Relaxed point defects in CdZn3S4 (P-43m)

Each is one defect in a periodic cell, named by the atoms that it adds and removes. Nearby atoms may have rearranged, and its site needn't be the most stable one. Unless it was free, the lattice is the bulk crystal's, which may come from another functional.

One interstitial Ga atom (Cd6GaS24Zn18, charge +3), loosely relaxed in r2SCAN:
49
Lattice="-5.5112 -5.5112 5.5112 -5.5112 5.5112 5.5112 -5.5112 0 -11.0225" pbc="T T T"
S -6.957 -1.435 -9.548
S -7.027 1.394 -6.939
Zn -8.248 -2.757 -5.789
Cd -5.405 0.102 -5.629
Zn -8.32 2.748 -5.546
S -9.557 -4.072 -4.05
S -6.963 -1.485 -4.053
S -9.617 1.461 -4.113
S -4.094 1.393 -4.004
Zn -11.301 -2.781 -2.791
Ga -8.267 -2.773 -2.76
Zn -11.031 2.749 -2.802
Zn -2.71 -0.001 -2.721
Zn -8.292 0.246 -2.741
Zn -5.502 2.751 -2.724
S -6.976 -4.074 -1.471
S -9.57 -1.485 -1.467
S -12.435 1.385 -1.522
S -4.008 -1.427 -1.404
S -6.917 1.458 -1.414
S -9.608 3.974 -1.403
Cd -5.483 -0.009 0.014
Zn -8.212 2.741 0.022
Cd -11.128 0.094 0.11
Zn -8.248 -2.779 0.259
S -12.445 -1.532 1.401
S -9.505 1.388 1.417
S -4.071 1.461 1.432
S -6.919 -1.421 1.473
S -6.971 4.067 1.46
Zn -5.507 -2.768 2.747
Zn -2.807 0.002 2.702
Zn -5.511 2.729 2.744
Zn -13.784 -0.278 2.756
Zn -8.212 -0.003 2.8
Zn -10.742 2.75 2.753
S -9.574 -1.438 4.026
S -4.096 -1.423 4.026
S -6.952 -4.03 4.063
S -6.948 1.464 4.065
Cd -5.647 5.373 5.366
Zn -8.309 -2.773 5.483
Cd -5.537 -0.01 5.481
Zn -8.222 2.741 5.525
Cd -10.884 -0.137 5.641
S -7.015 -1.426 6.901
S -9.576 1.48 6.944
Zn -8.314 -0.004 8.221
S -9.566 -1.447 9.548

One interstitial Ga atom (Cd6GaS24Zn18, charge -1), loosely relaxed in r2SCAN:
49
Lattice="-5.5112 -5.5112 5.5112 -5.5112 5.5112 5.5112 -5.5112 0 -11.0225" pbc="T T T"
S -6.818 1.379 -7.152
Zn -8.147 -2.4 -5.747
Zn -8.228 2.56 -5.734
Cd -5.32 0.099 -5.588
S -9.801 -3.202 -4.338
S -6.859 -1.266 -4.106
S -9.575 1.429 -4.11
Zn -8.697 4.286 -3.306
Zn -11.122 2.664 -2.8
Zn -5.467 -2.627 -2.737
Zn -8.273 0.027 -2.728
Zn -2.509 0.021 -2.661
Zn -5.326 2.509 -2.668
Zn -11.106 -2.406 -2.637
S -3.979 -1.367 -1.454
S -12.589 1.458 -1.521
S -7.019 -3.808 -1.41
S -6.903 1.372 -1.363
S -9.668 -1.196 -1.276
S -9.652 3.734 -1.269
Zn -8.327 -2.582 0.061
Cd -5.458 -0.069 0.074
Zn -8.206 2.616 0.132
Cd -11.325 0.151 0.31
Cd -15.967 -0.088 0.527
S -12.203 -2.06 1.278
S -4.036 1.523 1.37
S -6.885 4.052 1.426
S -9.348 -4.147 1.478
S -6.954 -1.41 1.538
S -9.556 1.438 1.592
Ga -13.405 1.063 1.839
Zn -2.684 0.063 2.529
Zn -5.527 -2.777 2.806
Zn -8.251 0.002 2.841
Zn -5.477 2.759 2.75
S -4.046 -1.255 3.84
S -9.567 -1.477 4.084
S -6.919 1.46 4.077
S -6.735 -4.152 4.231
Cd -11.13 0.035 5.362
Zn -8.151 -2.766 5.46
Cd -5.494 -0.064 5.489
Zn -8.26 2.763 5.471
S -9.685 1.5 6.852
S -6.926 4.046 6.869
S -7.085 -1.293 6.952
Zn -8.443 0.087 8.203
S -9.558 -1.463 9.552

One interstitial Ga atom (Cd6GaS24Zn18, charge -3), loosely relaxed in r2SCAN:
49
Lattice="-5.5112 -5.5112 5.5112 -5.5112 5.5112 5.5112 -5.5112 0 -11.0225" pbc="T T T"
S -6.853 1.434 -7.044
S -9.62 4.065 -6.849
Zn -7.96 -2.301 -6.693
Cd -6.201 -0.687 -5.669
Zn -8.163 2.708 -5.581
Cd -10.764 -0.358 -5.441
S -9.757 -2.711 -4.541
Ga -7.481 -3.062 -4.326
S -4.149 1.161 -4.114
S -9.433 1.334 -4.117
S -12.287 4.106 -4.108
S -6.637 -1.164 -3.16
Zn -10.867 2.691 -2.853
Zn -5.427 2.526 -2.788
Zn -11.104 -2.474 -2.676
Zn -2.705 0.048 -2.67
Zn -8.4 0.087 -2.39
S -12.465 1.224 -1.955
S -7.131 -4.174 -1.402
S -9.598 3.868 -1.254
S -3.843 -1.459 -1.199
S -6.949 1.536 -1.215
S -9.83 -1.255 -1.144
Zn -8.539 -2.857 0.017
Cd -5.533 -0.102 0.062
Zn -8.29 2.735 0.25
Cd -11.505 0.398 0.322
Cd -15.676 0.133 0.78
S -4.107 1.55 1.333
S -7.119 -1.545 1.362
S -12.369 -1.677 1.498
S -6.92 4.039 1.597
S -9.53 1.405 1.696
Zn -2.636 0.174 2.477
Zn -5.682 -2.893 2.615
Zn -13.974 -0.271 2.626
Zn -8.175 -0.068 2.842
Zn -5.477 2.705 2.879
Zn -10.837 2.636 3.216
S -4.256 -1.243 3.401
S -9.582 -1.534 4.005
S -6.791 -4.196 4.16
S -6.813 1.29 4.19
Zn -8.207 -2.833 5.361
Cd -11.132 -0.171 5.418
Zn -8.055 2.669 5.628
S -9.697 1.387 6.8
S -7.173 -1.444 6.867
Zn -8.537 -0.135 8.115

One interstitial Ga atom (Cd6GaS24Zn18, charge -2, atomic moments summing to 0.5 μB), relaxed in r2SCAN:
49
Lattice="-5.5112 -5.5112 5.5112 -5.5112 5.5112 5.5112 -5.5112 0 -11.0225" pbc="T T T"
S -6.906 1.383 -7.127
S -9.543 4.051 -6.886
Cd -5.35 0.077 -5.678
Zn -8.226 -2.606 -5.627
Zn -8.277 2.52 -5.624
Cd -10.863 -5.446 -5.389
S -6.921 -1.248 -4.188
S -9.714 -3.613 -4.128
S -9.629 1.339 -4.124
Zn -5.292 -2.446 -2.917
Zn -11.188 2.546 -2.861
Zn -2.47 0.063 -2.751
Zn -5.275 2.523 -2.781
Zn -11.102 -2.495 -2.66
Zn -8.291 -0.012 -2.711
Zn -7.885 4.343 -2.313
S -12.686 1.392 -1.563
S -3.862 -1.267 -1.474
S -6.858 1.355 -1.445
S -6.728 -3.256 -1.303
S -9.779 -1.153 -1.293
S -9.852 3.627 -1.347
Zn -8.369 -2.42 0.05
Cd -5.476 -0.098 0.018
Zn -8.057 2.784 0.02
Cd -11.435 0.293 0.418
S -9.318 -4.154 1.333
S -12.265 -2.043 1.259
S -4.056 1.466 1.405
S -9.423 1.533 1.486
S -6.762 4.071 1.533
S -6.95 -1.333 1.574
Ga -13.122 1.025 2.339
Zn -5.457 -2.786 2.648
Zn -2.709 0.001 2.595
Zn -8.263 0.076 2.85
Zn -5.437 2.736 2.83
S -4.044 -1.376 3.903
S -9.533 -1.479 4.034
S -6.811 -4.002 4.131
S -6.918 1.473 4.129
Cd -11.654 -0.208 4.862
Zn -8.256 -2.728 5.49
Cd -5.531 -0.124 5.454
Zn -8.332 2.733 5.504
S -9.777 1.37 6.719
S -6.924 4.042 6.864
S -7.075 -1.363 6.957
Zn -8.508 0.056 8.127

One interstitial Ga atom (Cd6GaS24Zn18, atomic moments summing to 0.6 μB), loosely relaxed in r2SCAN:
49
Lattice="-5.5112 -5.5112 5.5112 -5.5112 5.5112 5.5112 -5.5112 0 -11.0225" pbc="T T T"
S -6.879 1.371 -7.145
Zn -8.213 -2.509 -5.663
Zn -8.29 2.519 -5.715
Cd -5.392 0.098 -5.6
Cd -10.887 -5.414 -5.434
S -9.744 -3.539 -4.216
S -6.892 -1.301 -4.112
S -9.588 1.404 -4.108
S -12.377 4.069 -4.128
Zn -8.238 4.256 -2.908
Zn -5.391 -2.558 -2.763
Zn -2.562 -0.002 -2.75
Zn -11.118 2.607 -2.807
Zn -11.104 -2.49 -2.668
Zn -8.27 0.017 -2.735
Zn -5.301 2.499 -2.697
S -12.592 1.446 -1.489
S -15.073 -1.435 -1.416
S -3.938 -1.33 -1.434
S -6.912 1.401 -1.401
S -6.891 -3.655 -1.344
S -9.686 -1.219 -1.335
S -9.704 3.716 -1.292
Cd -5.467 -0.032 0.047
Zn -8.347 -2.526 0.056
Zn -8.198 2.622 0.128
Cd -11.31 0.139 0.279
S -12.174 -2.113 1.185
S -9.363 -4.147 1.407
S -4.042 1.507 1.401
S -6.864 4.063 1.399
S -6.959 -1.36 1.517
S -9.557 1.448 1.565
Ga -13.281 0.997 2.119
Zn -2.712 0.019 2.575
Zn -5.503 -2.717 2.732
Zn -8.248 0.032 2.837
Zn -5.473 2.772 2.757
S -4.053 -1.309 3.912
S -6.876 -4.024 4.092
S -9.601 -1.445 4.054
S -6.928 1.493 4.075
Cd -11.101 0.08 5.376
Zn -8.248 -2.712 5.484
Cd -5.523 -0.036 5.468
Zn -8.236 2.785 5.499
S -7.05 -1.333 6.939
S -9.636 1.498 6.878
Zn -8.387 0.058 8.212

One interstitial Ga atom (Cd6GaS24Zn18, charge +2, atomic moments summing to 0.7 μB), relaxed in r2SCAN:
49
Lattice="-5.5112 -5.5112 5.5112 -5.5112 5.5112 5.5112 -5.5112 0 -11.0225" pbc="T T T"
S -6.949 1.407 -6.977
Zn -8.268 -2.574 -5.513
Cd -5.491 0.001 -5.497
Zn -8.267 2.575 -5.512
S -9.601 -4.07 -4.07
S -6.929 -1.436 -4.053
S -9.585 1.404 -4.048
Zn -8.229 -0.003 -2.752
Zn -2.769 0 -2.77
Zn -10.945 2.82 -2.822
Zn -11.105 -2.685 -2.694
Zn -5.486 -2.74 -2.744
Zn -5.417 2.67 -2.679
S -9.53 -1.496 -1.488
S -4.061 -1.425 -1.451
S -6.957 1.452 -1.453
S -6.923 -4.04 -1.434
S -12.448 1.439 -1.442
S -9.574 4.046 -1.423
Zn -8.23 -2.758 0.022
Ga -13.779 -0.004 0
Cd -10.776 -0.006 0.005
Cd -5.506 -0.001 -0.005
Cd -0.244 -0.008 -0.01
Zn -8.226 2.758 0.009
S -9.561 -4.061 1.426
S -12.448 -1.45 1.437
S -6.956 -1.426 1.439
S -4.062 1.454 1.445
S -6.957 4.081 1.445
S -9.532 1.486 1.479
Zn -5.534 -2.738 2.735
Zn -2.791 0.001 2.748
Zn -5.605 2.668 2.672
Zn -8.242 -0.001 2.759
Zn -13.765 0.012 2.938
S -6.998 -4.024 4.027
S -4.09 -1.436 4.046
S -9.568 -1.43 4.055
S -6.971 1.45 4.082
S -4.083 4.061 4.068
Zn -8.303 -2.751 5.494
Cd -11.018 -0.018 5.505
Cd -5.525 0.001 5.49
Zn -8.304 2.755 5.482
S -6.959 -1.46 6.927
S -9.608 1.472 6.939
S -7.004 4.016 6.996
Zn -8.281 0.01 8.08

One interstitial Ga atom (Cd12GaS48Zn36, charge +1), relaxed in r2SCAN:
97
Lattice="5.5112 11.0225 5.5112 5.5112 5.5112 -11.0225 -5.5112 11.0225 -5.5112" pbc="T T T"
S 1.385 17.972 -15.078
Zn 2.639 16.375 -13.659
S 4.053 12.464 -12.47
S 4.058 23.5 -12.464
S 1.373 15.008 -12.397
S 4.053 17.982 -12.4
Cd 5.493 11.053 -10.999
Zn 2.765 13.735 -10.991
Cd 5.542 16.497 -10.986
Cd -0.024 16.553 -10.983
Zn 2.724 19.311 -10.972
Cd 5.474 22.067 -10.989
S 4.068 9.559 -9.592
S 1.441 12.448 -9.571
S 6.962 12.474 -9.568
S -1.456 15.069 -9.578
S 4.055 15.072 -9.572
S 1.443 17.974 -9.553
S 4.056 20.593 -9.556
S 6.955 23.488 -9.565
Zn 2.789 11.028 -8.301
Zn 0.013 13.784 -8.294
Zn 5.51 13.773 -8.267
Zn 2.753 16.519 -8.262
Zn -0.007 19.279 -8.254
Zn 5.506 19.273 -8.266
Zn 2.74 22.033 -8.251
Zn 8.254 22.034 -8.259
Zn 5.469 24.756 -8.274
Zn 5.475 8.284 -8.243
Zn 8.238 11.052 -8.228
S 4.066 6.937 -6.967
S 1.533 9.491 -7.038
S 6.953 9.565 -6.951
S -1.444 12.451 -7.019
S 4.07 12.459 -6.969
S 1.449 15.067 -6.957
S 6.961 15.072 -6.967
S 4.061 17.964 -6.967
S 1.442 20.578 -6.956
S 6.956 20.579 -6.965
S 4.044 23.476 -6.947
Zn -2.857 13.878 -5.663
Cd 0.133 10.89 -5.637
Zn 2.791 8.227 -5.501
Cd 5.514 11.026 -5.501
Zn 2.797 13.789 -5.527
Zn 8.249 13.77 -5.505
Cd 5.519 16.526 -5.528
Cd 0.036 16.562 -5.539
Zn 2.763 19.275 -5.525
Zn 8.27 19.276 -5.529
Cd 5.509 22.03 -5.524
S 1.451 6.956 -4.07
S -1.443 9.515 -4.065
S 4.074 9.558 -4.067
Ga -1.422 12.441 -4.076
S 1.52 12.458 -4.066
S 6.96 12.459 -4.054
S -1.451 15.146 -4.052
S 4.079 15.087 -4.066
S 9.568 15.069 -4.062
S 1.459 17.978 -4.062
S 6.978 17.959 -4.083
S 4.069 20.577 -4.076
Zn 2.773 5.525 -2.79
Zn 5.512 13.767 -2.757
Zn 8.263 16.517 -2.759
Zn 2.8 16.559 -2.774
Zn -0.002 19.278 -2.763
Zn 5.515 19.252 -2.802
Zn 2.743 22.018 -2.797
Zn 0.013 8.233 -2.739
Zn 2.802 11.001 -2.733
Zn 0.169 13.881 -2.645
S 1.384 4.121 -1.51
S 1.451 9.567 -1.454
S 6.958 15.074 -1.453
S 4.082 17.987 -1.451
S 1.455 20.583 -1.455
S 4.052 6.948 -1.448
S 4.073 12.468 -1.435
S 1.519 15.154 -1.375
Zn 2.755 8.26 0.001
Cd 5.512 11.002 0.001
Zn 2.794 13.763 0.035
Zn 8.249 13.768 -0.001
Cd 5.522 16.527 -0.01
Zn 2.742 19.259 -0.012
S 4.063 9.558 1.446
S 6.948 12.46 1.445
S 1.455 12.468 1.451
S 4.069 15.102 1.451
Zn 2.757 11.006 2.75
Zn 5.486 13.759 2.723
S 4.064 12.461 4.048
Cd 5.476 10.978 5.476
